Relaxed structures: Fm-3m PbS(100) on Fm-3m CrN(100)

2 cells of PbS(100) on 2 of CrN(100), with [010] along [01-1]; the film is strained by +0.4% and −3.0% in the plane and +0.6% along its normal. The learned potential PET-MAD placed the film on the substrate, for up to three pairs of terminations. DFT then relaxed up to 6 Å on each side of the interface, with the rest of the substrate held and the rest of the film rigid, and the same atoms of each slab alone.

The strained slab of Fm-3m PbS(100) alone (16 Pb and 16 S atoms), relaxed in r2SCAN+rVV10:
32
Lattice="0 5.7655 0 -5.9706 0 0 0 0 34.56" pbc="T T F"
Pb -3.232 2.865 6.838
Pb -0.201 5.749 6.837
S -0.183 2.871 6.903
S -3.242 5.751 6.906
S -3.191 2.872 9.635
S -0.219 5.75 9.635
Pb -0.211 2.869 9.687
Pb -3.202 5.757 9.687
Pb -3.205 2.873 12.796
S -0.22 2.873 12.796
S -3.205 5.755 12.796
Pb -0.22 5.755 12.796
S -3.205 2.873 15.786
Pb -0.22 2.873 15.786
Pb -3.205 5.755 15.786
S -0.22 5.755 15.786
Pb -3.205 2.873 18.776
S -0.22 2.873 18.776
S -3.205 5.755 18.776
Pb -0.22 5.755 18.776
S -3.205 2.873 21.765
Pb -0.22 2.873 21.765
Pb -3.205 5.755 21.765
S -0.22 5.755 21.765
Pb -3.205 2.871 24.872
S -0.218 2.869 24.928
S -3.203 5.752 24.928
Pb -0.22 5.754 24.872
S -3.19 2.87 27.656
Pb -0.216 2.867 27.723
Pb -3.202 5.75 27.723
S -0.205 5.753 27.656
